Relaxed crystal structures

Zr3N2Cl2 (P63/mmc), relaxed in r2SCAN:
{"group": "P6_3/mmc", "cell": {"a": 3.333, "c": 24.886}, "sites": [["Zr", "2a", 0, 0, 0], ["Zr", "4f", "1/3", "2/3", 0.1], ["N", "4f", "1/3", "2/3", 0.5528], ["Cl", "4e", 0, 0, 0.1728]]}

Zr3N2Se2 (P63/mmc), relaxed in r2SCAN:
{"group": "P6_3/mmc", "cell": {"a": 3.406, "c": 24.085}, "sites": [["Zr", "2c", "1/3", "2/3", 0.25], ["Zr", "4e", 0, 0, 0.1437], ["N", "4f", "1/3", "2/3", 0.6923], ["Se", "4f", "1/3", "2/3", 0.0704]]}

CdZr4N3 (P63/mmc), relaxed in r2SCAN:
{"group": "P6_3/mmc", "cell": {"a": 3.268, "c": 25.492}, "sites": [["Cd", "2c", "1/3", "2/3", 0.25], ["Zr", "4f", "1/3", "2/3", 0.0531], ["Zr", "4e", 0, 0, 0.1518], ["N", "2a", 0, 0, 0], ["N", "4f", "1/3", "2/3", 0.6033]]}

ZnZr2Ti2N3 (P63/mmc), no spin, relaxed in r2SCAN:
{"group": "P6_3/mmc", "cell": {"a": 3.114, "c": 24.168}, "sites": [["Zn", "2c", "1/3", "2/3", 0.25], ["Ti", "4f", "1/3", "2/3", 0.051], ["Zr", "4e", 0, 0, 0.1533], ["N", "2a", 0, 0, 0], ["N", "4f", "1/3", "2/3", 0.598]]}

HgZr4N3 (P63/mmc), relaxed in r2SCAN:
{"group": "P6_3/mmc", "cell": {"a": 3.279, "c": 25.113}, "sites": [["Hg", "2c", "1/3", "2/3", 0.25], ["Zr", "4f", "1/3", "2/3", 0.0537], ["Zr", "4e", 0, 0, 0.1534], ["N", "2a", 0, 0, 0], ["N", "4f", "1/3", "2/3", 0.6047]]}

HgZr4N3 (P63/mmc), relaxed in PBEsol:
{"group": "P6_3/mmc", "cell": {"a": 3.252, "c": 24.921}, "sites": [["Hg", "2c", "1/3", "2/3", 0.25], ["Zr", "4f", "1/3", "2/3", 0.0535], ["Zr", "4e", 0, 0, 0.1533], ["N", "2a", 0, 0, 0], ["N", "4f", "1/3", "2/3", 0.6051]]}

CdHf2Zr2N3 (P63/mmc), relaxed in r2SCAN:
{"group": "P6_3/mmc", "cell": {"a": 3.242, "c": 25.31}, "sites": [["Cd", "2c", "1/3", "2/3", 0.25], ["Zr", "4f", "1/3", "2/3", 0.0535], ["Hf", "4e", 0, 0, 0.1528], ["N", "2a", 0, 0, 0], ["N", "4f", "1/3", "2/3", 0.606]]}

HgHf2Zr2N3 (P63/mmc), relaxed in r2SCAN:
{"group": "P6_3/mmc", "cell": {"a": 3.248, "c": 25.13}, "sites": [["Hg", "2c", "1/3", "2/3", 0.25], ["Hf", "4f", "1/3", "2/3", 0.0536], ["Zr", "4e", 0, 0, 0.1532], ["N", "2a", 0, 0, 0], ["N", "4f", "1/3", "2/3", 0.6014]]}

HgZr4N3 (R-3m), relaxed in r2SCAN:
{"group": "R-3m", "cell": {"a": 3.275, "c": 37.731}, "sites": [["Hg", "3a", 0, 0, 0], ["Zr", "6c", 0, 0, 0.3976], ["Zr", "6c", 0, 0, 0.131], ["N", "6c", 0, 0, 0.2363], ["N", "3b", 0, 0, 0.5]]}

HgZr4N3 (P63/mmc), no spin, relaxed in r2SCAN:
{"group": "P6_3/mmc", "cell": {"a": 3.247, "c": 25.751}, "sites": [["Hg", "2a", 0, 0, 0], ["Zr", "4f", "1/3", "2/3", 0.0951], ["N", "4f", "1/3", "2/3", 0.6442], ["Zr", "4e", 0, 0, 0.1936], ["N", "2c", "1/3", "2/3", 0.25]]}

HgZr4N3 (R3m), relaxed in r2SCAN:
{"group": "R3m", "cell": {"a": 3.263, "c": 38.016}, "sites": [["Hg", "3a", 0, 0, 0], ["Zr", "3a", 0, 0, 0.7303], ["Zr", "3a", 0, 0, 0.1306], ["Zr", "3a", 0, 0, 0.8694], ["Zr", "3a", 0, 0, 0.6028], ["N", "3a", 0, 0, 0.4271], ["N", "3a", 0, 0, 0.5008], ["N", "3a", 0, 0, 0.2362]]}
